Relaxed structures from a DFT study of the N vacancy at the threading mixed (a+c) dislocation in GaN (P63mc)

They can include metastable forms and reference structures, such as a clean host or a free molecule. Learned potentials proposed many of the starting structures, and made any amorphous part.

The defect in the dipole's cell (Ga336N335, charge +2, net moment 1 μB), relaxed in r2SCAN:
671
Lattice="19.2073 -19.3712 2.4399 18.9034 19.3712 -3.2153 0 0 10.3674" pbc="T T T"
N 21.717 9.213 -1.773
N 16.973 11.983 -1.834
N 23.345 11.995 -1.791
N 15.516 14.826 -1.753
N 20.183 11.98 -1.743
N 18.752 14.762 -1.632
N 21.936 14.762 -1.625
Ga 28.033 7.463 -1.518
Ga 13.691 10.131 -1.504
Ga 15.3 7.274 -1.362
Ga 26.45 10.171 -1.379
N 20.638 17.536 -1.417
N 17.461 17.566 -1.416
Ga 15.372 12.927 -1.262
Ga 24.911 7.429 -1.209
Ga 16.909 10.103 -1.248
Ga 23.305 10.16 -1.179
Ga 24.945 12.921 -1.185
Ga 26.612 4.72 -1.141
Ga 18.552 7.343 -1.131
Ga 21.759 7.388 -1.086
Ga 20.126 10.128 -1.137
Ga 18.597 12.891 -1.102
Ga 21.789 12.907 -1.079
Ga 17.194 15.694 -0.96
Ga 20.331 4.612 -0.915
Ga 23.504 4.651 -0.948
Ga 20.384 15.673 -0.919
Ga 28.58 2.078 -0.801
Ga 25.445 1.919 -0.715
Ga 19.099 18.453 -0.695
Ga 35.341 0.968 -0.62
Ga 32.209 1.207 -0.601
Ga 19.134 1.823 -0.628
Ga 22.29 1.871 -0.644
Ga 27.333 -0.811 -0.403
N 32.55 4.76 -0.394
Ga 24.195 -0.878 -0.343
N 7.078 4.65 -0.272
Ga 12.848 0.54 -0.126
Ga 34.157 3.764 -0.119
N 10.354 4.582 -0.1
Ga 26.19 -3.615 0.012
Ga 9.882 0.846 0.034
Ga 6.734 0.918 0.045
N 8.861 7.407 -0.047
Ga 3.571 0.924 0.058
N 10.525 10.219 0.132
Ga 29.515 -3.618 0.222
N 12.118 7.328 0.242
N 31.404 -4.439 0.282
Ga 16.787 -3.8 0.309
Ga 5.442 3.701 0.269
Ga 8.652 3.668 0.34
N 29.549 4.801 0.259
Ga 28.02 -6.383 0.382
N 13.722 4.407 0.416
N 27.976 7.476 0.419
Ga 7.207 6.474 0.464
N 13.729 10.168 0.464
Ga 11.926 3.574 0.567
N 15.331 7.277 0.609
N 26.405 10.189 0.565
N 12.202 -4.769 0.717
Ga 31.179 4.083 0.718
Ga 10.425 6.413 0.657
N 24.89 7.421 0.736
N 16.923 10.115 0.716
N 15.388 12.953 0.701
Ga 15.396 -6.587 0.823
Ga 31.294 -6.36 0.849
N 26.591 4.693 0.8
N 18.568 7.327 0.831
N 20.119 10.133 0.819
N 23.28 10.169 0.77
N 24.897 12.951 0.763
N 10.644 -7.434 0.873
N 17.127 4.502 0.931
Ga 29.601 6.62 0.87
N 21.76 7.376 0.867
Ga 12.081 9.198 0.901
N 18.582 12.913 0.857
N 21.756 12.93 0.874
N 33.486 -1.685 1.025
N 20.359 4.58 1.044
N 23.518 4.626 1.001
Ga 13.674 6.283 1.036
Ga 28.017 9.284 1.049
N 17.151 15.72 0.997
N 20.336 15.705 1.036
N 28.644 2.011 1.137
Ga 13.724 12.023 1.138
N 7.553 -7.383 1.229
Ga 13.844 -4.06 1.177
N 25.485 1.884 1.24
Ga 15.29 9.157 1.218
Ga 12.276 -6.579 1.325
N 9.227 -4.661 1.261
Ga 33.173 -3.559 1.331
N 30.279 -0.552 1.346
N 35.345 1.021 1.341
N 32.226 1.311 1.325
N 19.164 1.78 1.33
N 22.326 1.836 1.312
Ga 26.498 6.54 1.301
Ga 24.881 9.255 1.335
N 19.047 18.491 1.257
N 16.008 1.638 1.351
Ga 28.183 3.841 1.393
Ga 16.957 6.392 1.414
Ga 18.522 9.191 1.419
Ga 16.958 11.965 1.385
Ga 23.348 11.995 1.443
Ga 10.692 -9.233 1.489
N 6.166 -4.603 1.496
N 27.336 -0.829 1.53
Ga 20.192 6.448 1.55
Ga 23.369 6.484 1.512
Ga 21.723 9.225 1.458
Ga 20.173 11.972 1.484
Ga 15.499 14.775 1.459
N 11.201 -1.98 1.56
N 24.225 -0.917 1.608
Ga 15.598 3.509 1.587
Ga 18.731 14.738 1.589
Ga 21.919 14.747 1.604
N 8.06 -1.843 1.684
N 14.759 -1.364 1.699
N 17.897 -1.058 1.716
N 21.071 -0.963 1.65
Ga 18.805 3.651 1.742
Ga 25.125 3.744 1.664
Ga 9.166 -6.498 1.773
Ga 10.831 -3.818 1.844
N 4.901 -1.827 1.765
Ga 35.153 -0.861 1.765
N 12.83 0.574 1.803
Ga 21.99 3.702 1.759
N 34.133 3.848 1.815
Ga 17.446 17.533 1.806
Ga 20.614 17.515 1.81
N 23.022 -3.707 1.932
Ga 32.095 -0.614 1.858
Ga 27.133 1.054 1.95
N 19.868 -3.75 2.011
N 26.225 -3.662 1.965
N 3.594 0.948 2.013
N 6.757 0.947 1.999
N 9.897 0.89 1.986
Ga 23.953 0.961 2.025
Ga 30.344 1.449 1.989
N 23.066 -14.719 2.128
Ga 7.772 -3.703 2.133
N 29.451 -3.527 2.122
Ga 17.663 0.829 2.099
Ga 20.795 0.913 2.068
Ga 33.836 1.999 2.139
N 19.891 -14.724 2.192
N 21.621 -6.487 2.182
N 24.816 -6.452 2.169
N 16.767 -3.883 2.245
Ga 28.985 -1.647 2.231
Ga 14.651 0.578 2.248
N 5.469 3.727 2.227
N 21.625 -11.979 2.27
N 24.827 -11.959 2.259
N 23.268 -9.221 2.262
N 26.49 -9.181 2.333
N 28.06 -6.375 2.349
Ga 4.643 -3.687 2.26
Ga 25.851 -1.776 2.336
N 8.685 3.708 2.302
N 16.762 -14.674 2.377
N 18.465 -11.977 2.425
N 20.089 -9.25 2.353
N 18.471 -6.541 2.363
Ga 19.542 -1.884 2.429
Ga 22.695 -1.835 2.366
Ga 12.876 -1.397 2.402
Ga 9.707 -0.998 2.385
N 7.233 6.499 2.424
Ga 19.613 -18.45 2.534
Ga 16.384 -2.037 2.526
Ga 3.357 -0.919 2.498
Ga 6.526 -0.925 2.455
N 11.961 3.605 2.526
N 31.064 3.756 2.532
N 16.933 -9.262 2.609
N 10.461 6.44 2.623
Ga 21.474 -15.681 2.728
N 15.327 -11.945 2.739
Ga 21.479 -4.623 2.679
Ga 24.648 -4.577 2.651
Ga 11.563 1.703 2.718
Ga 8.385 1.823 2.731
Ga 2.047 1.85 2.74
Ga 5.214 1.856 2.718
Ga 18.332 -15.679 2.837
Ga 23.231 -7.368 2.841
N 15.338 -6.562 2.761
N 31.357 -6.31 2.806
Ga 18.381 -4.686 2.848
Ga 27.913 -4.465 2.784
N 29.542 6.551 2.805
Ga 20.058 -12.92 2.939
Ga 23.221 -12.903 2.856
Ga 21.693 -10.153 2.936
Ga 24.872 -10.118 2.918
Ga 20.083 -7.413 2.943
Ga 26.436 -7.314 2.91
Ga 7.099 4.62 2.95
Ga 32.676 4.693 2.851
N 12.112 9.207 2.874
N 13.785 -9.242 2.999
N 13.726 -3.778 2.995
N 13.73 6.302 3.013
N 27.969 9.251 2.989
Ga 18.547 -10.168 3.11
Ga 28.08 -10.11 3.057
Ga 10.357 4.534 3.112
N 13.712 12.079 3.107
Ga 16.931 -12.895 3.168
N 12.2 -11.897 3.185
Ga 16.964 -7.443 3.225
Ga 29.669 -7.278 3.193
N 26.448 6.491 3.244
Ga 8.848 7.386 3.169
N 15.309 9.172 3.188
N 12.214 -6.525 3.264
Ga 15.314 -4.723 3.32
N 33.138 -3.565 3.283
N 28.096 3.74 3.332
N 24.854 9.235 3.281
Ga 10.485 10.199 3.345
Ga 15.41 -10.145 3.435
N 10.636 -9.205 3.429
N 16.978 6.379 3.379
N 18.53 9.192 3.379
N 21.715 9.215 3.41
N 16.963 11.989 3.351
N 20.18 11.982 3.441
N 23.344 11.996 3.393
N 15.488 14.83 3.426
Ga 31.448 -4.487 3.511
N 15.534 3.522 3.525
Ga 29.683 4.762 3.48
N 20.181 6.426 3.506
N 23.337 6.452 3.462
Ga 12.077 7.295 3.451
N 18.745 14.762 3.549
Ga 13.825 -12.805 3.577
N 25.064 3.692 3.61
Ga 13.752 4.414 3.649
N 21.934 14.762 3.558
Ga 13.838 -7.443 3.66
N 9.106 -6.459 3.716
N 35.111 -0.828 3.713
N 18.764 3.621 3.7
N 21.943 3.659 3.713
Ga 28.034 7.463 3.661
Ga 13.681 10.152 3.664
N 10.735 -3.735 3.779
N 32.085 -0.605 3.783
Ga 15.296 7.281 3.818
Ga 26.45 10.172 3.804
N 20.638 17.536 3.766
N 17.464 17.565 3.764
Ga 12.265 -10.102 3.857
N 27.075 1.013 3.912
N 30.277 1.307 3.938
Ga 16.904 10.108 3.933
Ga 15.357 12.935 3.916
Ga 12.349 -4.724 3.963
N 17.616 0.789 4.048
N 20.745 0.864 4.021
N 23.898 0.91 3.981
Ga 26.613 4.725 4.038
Ga 24.91 7.43 3.974
Ga 20.123 10.13 4.046
Ga 23.304 10.161 4.004
Ga 24.944 12.921 3.998
Ga 10.709 -7.411 4.118
N 7.703 -3.653 4.078
N 33.809 2.069 4.097
Ga 17.079 4.552 4.143
Ga 18.55 7.345 4.051
Ga 21.757 7.39 4.097
Ga 18.592 12.892 4.08
Ga 21.787 12.907 4.104
N 4.585 -3.647 4.211
N 28.873 -1.684 4.15
N 14.613 0.55 4.18
Ga 23.502 4.656 4.234
Ga 17.187 15.696 4.21
N 22.646 -1.886 4.32
N 25.798 -1.824 4.293
Ga 33.478 -1.735 4.251
N 12.822 -1.324 4.338
N 9.647 -0.945 4.344
Ga 20.329 4.614 4.268
Ga 20.382 15.673 4.262
N 19.493 -1.939 4.384
N 6.465 -0.877 4.41
Ga 28.602 2.092 4.371
N 19.627 -18.421 4.49
Ga 7.579 -7.38 4.471
Ga 9.257 -4.686 4.505
N 16.383 -2.115 4.476
N 3.3 -0.878 4.452
Ga 22.287 1.875 4.539
Ga 25.441 1.937 4.465
Ga 19.098 18.451 4.487
N 21.436 -4.662 4.631
N 24.635 -4.605 4.612
Ga 30.311 -0.579 4.595
Ga 35.332 0.964 4.561
Ga 32.168 1.23 4.555
Ga 15.982 1.712 4.573
Ga 19.132 1.825 4.555
N 21.492 -15.657 4.681
Ga 6.16 -4.618 4.732
N 11.499 1.79 4.677
N 1.992 1.889 4.694
N 5.167 1.897 4.672
N 8.344 1.873 4.687
N 18.336 -15.647 4.787
N 23.234 -12.883 4.811
N 23.223 -7.378 4.797
N 18.308 -4.742 4.793
N 27.943 -4.465 4.781
Ga 11.148 -2.068 4.793
Ga 24.184 -0.87 4.832
Ga 27.302 -0.751 4.766
N 32.6 4.818 4.782
N 20.053 -12.902 4.888
N 21.685 -10.147 4.887
N 24.889 -10.105 4.876
N 20.044 -7.43 4.891
N 26.464 -7.306 4.876
Ga 8.029 -1.878 4.91
Ga 14.729 -1.283 4.937
Ga 17.872 -0.995 4.938
Ga 21.038 -0.921 4.877
N 7.079 4.651 4.912
N 28.111 -10.097 5.023
Ga 4.874 -1.849 4.994
N 16.905 -12.871 5.11
N 18.516 -10.166 5.055
Ga 12.847 0.54 5.058
Ga 34.168 3.771 5.061
N 10.353 4.582 5.083
N 8.863 7.412 5.137
Ga 18.093 -17.509 5.249
N 16.9 -7.472 5.167
N 29.715 -7.27 5.164
Ga 19.851 -3.709 5.242
Ga 22.992 -3.669 5.154
Ga 26.189 -3.599 5.163
Ga 9.881 0.845 5.218
Ga 3.569 0.923 5.242
Ga 6.733 0.917 5.228
N 15.199 -4.813 5.257
Ga 29.474 -3.275 5.3
N 10.53 10.235 5.319
Ga 19.951 -14.756 5.426
Ga 23.105 -14.746 5.357
N 15.357 -10.16 5.375
Ga 21.618 -6.46 5.414
Ga 24.797 -6.418 5.393
N 29.528 4.833 5.424
N 12.117 7.328 5.425
N 13.761 -12.843 5.515
Ga 21.659 -11.988 5.502
Ga 24.839 -11.968 5.484
Ga 23.274 -9.209 5.49
Ga 26.478 -9.172 5.55
Ga 28.037 -6.326 5.54
N 31.218 -4.338 5.456
Ga 16.787 -3.798 5.491
Ga 5.443 3.701 5.453
Ga 8.652 3.668 5.523
Ga 16.853 -14.714 5.62
Ga 20.117 -9.239 5.59
N 13.765 -7.478 5.599
Ga 18.492 -6.51 5.603
N 13.719 4.407 5.598
Ga 7.209 6.475 5.647
N 27.969 7.487 5.602
N 13.737 10.148 5.638
Ga 18.523 -11.99 5.664
Ga 11.925 3.574 5.75
N 26.403 10.192 5.748
N 12.203 -10.134 5.796
Ga 16.984 -9.266 5.849
Ga 31.193 4.216 5.828
Ga 10.425 6.413 5.84
N 15.333 7.271 5.791
N 12.202 -4.768 5.901
N 24.889 7.421 5.919
N 16.926 10.111 5.899
N 15.399 12.954 5.89
N 24.897 12.953 5.946
Ga 15.402 -11.969 5.977
Ga 15.397 -6.585 6.006
Ga 31.265 -6.284 5.972
N 26.589 4.695 5.981
N 18.568 7.325 6.014
N 20.121 10.132 6.002
N 23.28 10.169 5.954
N 18.589 12.913 6.04
N 10.643 -7.432 6.057
N 17.128 4.5 6.113
Ga 29.593 6.644 6.051
N 21.76 7.375 6.051
Ga 12.082 9.194 6.084
N 21.759 12.93 6.057
Ga 13.844 -9.265 6.242
N 33.501 -1.669 6.207
N 20.36 4.58 6.227
N 23.518 4.626 6.185
Ga 13.674 6.281 6.219
Ga 28.014 9.292 6.233
N 17.196 15.728 6.173
N 20.35 15.707 6.217
N 28.71 2.01 6.334
Ga 13.765 11.965 6.323
Ga 12.273 -11.924 6.428
N 7.553 -7.382 6.413
N 9.227 -4.661 6.445
Ga 13.844 -4.059 6.36
N 30.396 -1.343 6.377
N 25.501 1.888 6.425
Ga 15.299 9.143 6.402
N 19.054 18.494 6.441
Ga 12.276 -6.578 6.508
Ga 33.152 -3.53 6.483
N 35.337 1.008 6.519
N 32.132 1.211 6.515
N 16.009 1.637 6.534
N 19.165 1.78 6.514
N 22.33 1.837 6.496
Ga 26.497 6.543 6.485
Ga 24.881 9.255 6.519
Ga 28.183 3.85 6.562
Ga 16.959 6.389 6.598
Ga 18.525 9.188 6.603
Ga 21.724 9.224 6.641
Ga 16.972 11.958 6.57
Ga 23.35 11.994 6.627
Ga 10.692 -9.231 6.671
N 6.165 -4.603 6.679
N 11.201 -1.98 6.743
N 27.323 -0.804 6.727
Ga 20.192 6.447 6.734
Ga 23.369 6.484 6.696
Ga 20.178 11.97 6.667
Ga 15.589 14.777 6.651
N 21.068 -0.962 6.833
N 24.216 -0.911 6.788
Ga 15.6 3.507 6.772
Ga 25.126 3.747 6.849
Ga 18.757 14.737 6.775
Ga 21.927 14.747 6.788
N 4.9 -1.827 6.949
N 8.06 -1.843 6.867
N 14.759 -1.364 6.883
N 17.896 -1.057 6.899
Ga 35.151 -0.873 6.946
Ga 18.806 3.65 6.926
Ga 21.991 3.702 6.943
Ga 9.166 -6.497 6.956
Ga 10.831 -3.818 7.027
N 12.83 0.574 6.987
N 34.11 3.806 6.995
Ga 17.457 17.538 6.994
Ga 20.62 17.515 6.995
N 23.014 -3.702 7.113
N 26.184 -3.645 7.133
Ga 32.029 -0.694 7.058
Ga 27.162 1.085 7.144
N 18.033 -17.465 7.203
N 19.866 -3.748 7.193
N 3.592 0.947 7.197
N 6.756 0.947 7.182
N 9.896 0.889 7.169
Ga 23.96 0.967 7.208
N 23.067 -14.719 7.312
Ga 7.772 -3.702 7.316
Ga 17.664 0.829 7.283
Ga 20.797 0.914 7.252
Ga 30.473 1.901 7.302
Ga 33.813 1.944 7.302
N 19.894 -14.724 7.376
N 24.83 -11.956 7.442
N 23.271 -9.219 7.445
N 21.623 -6.485 7.366
N 24.819 -6.445 7.354
N 16.767 -3.882 7.428
Ga 4.642 -3.687 7.443
Ga 28.898 -1.64 7.444
Ga 14.651 0.577 7.431
N 5.467 3.727 7.411
N 21.628 -11.978 7.453
N 20.092 -9.248 7.537
N 26.497 -9.173 7.514
N 18.474 -6.538 7.546
N 28.082 -6.344 7.512
Ga 25.824 -1.756 7.522
N 8.684 3.707 7.486
N 16.774 -14.668 7.565
N 18.471 -11.973 7.609
Ga 19.54 -1.883 7.614
Ga 22.689 -1.831 7.551
Ga 12.876 -1.398 7.586
Ga 9.707 -0.998 7.569
Ga 6.526 -0.925 7.638
N 31.042 3.777 7.642
N 7.232 6.497 7.607
Ga 19.608 -18.451 7.717
Ga 16.383 -2.036 7.71
Ga 3.357 -0.919 7.682
N 11.96 3.603 7.709
N 16.94 -9.254 7.791
Ga 24.617 -4.577 7.843
N 10.462 6.437 7.807
Ga 21.475 -15.681 7.912
N 15.345 -11.924 7.92
N 15.34 -6.559 7.945
Ga 21.472 -4.622 7.863
Ga 11.563 1.702 7.902
Ga 2.045 1.849 7.923
Ga 8.385 1.822 7.914
Ga 5.213 1.856 7.901
Ga 18.335 -15.68 8.021
Ga 23.223 -12.902 8.04
Ga 23.232 -7.369 8.025
N 31.392 -6.316 7.961
Ga 18.38 -4.684 8.032
Ga 27.769 -4.487 7.96
Ga 32.686 4.666 8.047
N 29.542 6.544 7.989
Ga 20.061 -12.92 8.123
Ga 21.695 -10.152 8.12
Ga 24.875 -10.116 8.1
Ga 20.084 -7.412 8.127
Ga 26.438 -7.314 8.089
Ga 7.098 4.618 8.133
N 12.119 9.2 8.056
Ga 28.085 -10.105 8.241
N 13.788 -9.237 8.183
N 13.727 -3.777 8.179
N 13.733 6.298 8.197
N 27.97 9.249 8.173
Ga 18.55 -10.165 8.294
Ga 10.357 4.532 8.296
N 13.735 12.045 8.291
Ga 16.938 -12.89 8.352
N 12.205 -11.888 8.372
Ga 16.968 -7.437 8.409
Ga 29.69 -7.263 8.381
N 12.215 -6.523 8.447
N 33.244 -3.543 8.446
N 26.448 6.486 8.428
Ga 8.848 7.38 8.353
N 15.317 9.161 8.372
Ga 15.314 -4.72 8.504
N 28.097 3.734 8.508
N 24.855 9.233 8.465
Ga 10.489 10.183 8.529
Ga 15.418 -10.131 8.619
N 10.636 -9.201 8.613
N 16.981 6.375 8.563
N 23.339 6.448 8.646
Ga 12.078 7.29 8.636
N 18.533 9.189 8.563
N 15.535 3.52 8.71
Ga 29.664 4.777 8.697
N 20.183 6.424 8.69
Ga 13.848 -12.764 8.764
Ga 13.839 -7.439 8.843
N 25.069 3.68 8.796
Ga 13.754 4.411 8.834
N 9.106 -6.458 8.899
Ga 31.838 -4.704 8.862
N 35.118 -0.827 8.901
N 18.766 3.619 8.884
N 21.945 3.656 8.897
Ga 12.266 -10.092 9.039
N 10.736 -3.734 8.962
N 32.071 -0.62 8.984
Ga 12.35 -4.722 9.147
N 27.085 0.973 9.096
N 30.287 1.336 9.119
N 17.617 0.788 9.232
N 20.748 0.861 9.205
N 23.901 0.9 9.163
Ga 10.71 -7.408 9.302
N 7.705 -3.652 9.262
N 33.819 2.058 9.252
Ga 17.082 4.549 9.328
N 4.59 -3.646 9.394
N 28.971 -1.828 9.357
Ga 33.493 -1.731 9.44
N 14.614 0.549 9.364
N 22.654 -1.889 9.505
N 25.812 -1.845 9.472
N 12.823 -1.324 9.522
N 9.648 -0.944 9.528
N 19.496 -1.94 9.568
N 3.304 -0.877 9.635
N 6.466 -0.877 9.594
N 19.622 -18.423 9.673
Ga 7.579 -7.377 9.655
Ga 9.258 -4.685 9.689
N 16.384 -2.116 9.66
N 21.436 -4.664 9.815
N 24.637 -4.612 9.8
Ga 30.304 -0.559 9.794
Ga 15.983 1.711 9.758
N 21.488 -15.659 9.865
Ga 6.163 -4.617 9.916
N 27.924 -4.539 9.909
N 11.5 1.79 9.86
N 1.995 1.89 9.877
N 5.168 1.897 9.856
N 8.345 1.873 9.871
N 18.329 -15.653 9.971
N 23.231 -12.885 9.994
N 23.22 -7.382 9.979
N 18.308 -4.744 9.977
Ga 11.148 -2.068 9.977
N 20.049 -12.906 10.072
N 21.682 -10.15 10.071
N 24.884 -10.112 10.058
N 20.042 -7.434 10.074
N 26.456 -7.328 10.052
Ga 8.03 -1.877 10.094
Ga 14.73 -1.284 10.121
Ga 17.874 -0.996 10.122
Ga 21.042 -0.923 10.062
N 18.511 -10.172 10.239
N 28.111 -10.102 10.206
Ga 4.876 -1.849 10.178
N 16.894 -12.886 10.295
Ga 22.991 -3.672 10.346
Ga 18.086 -17.514 10.432
N 16.897 -7.477 10.352
N 29.727 -7.277 10.35
N 15.198 -4.814 10.441
Ga 19.85 -3.71 10.428
Ga 23.103 -14.748 10.541
Ga 19.945 -14.759 10.61
N 15.352 -10.172 10.561
Ga 21.615 -6.463 10.598
Ga 24.793 -6.428 10.581
N 13.75 -12.871 10.704
Ga 21.655 -11.991 10.686
Ga 24.836 -11.973 10.668
Ga 23.271 -9.214 10.675
Ga 26.472 -9.188 10.739
Ga 16.838 -14.734 10.801
Ga 18.515 -11.998 10.848
Ga 20.113 -9.243 10.774
N 13.764 -7.481 10.783
Ga 18.49 -6.513 10.788
N 12.202 -10.139 10.979
Ga 16.98 -9.272 11.035
Ga 15.395 -11.981 11.167
Ga 13.843 -9.267 11.427
Ga 12.271 -11.927 11.615
N 18.039 -17.465 12.386
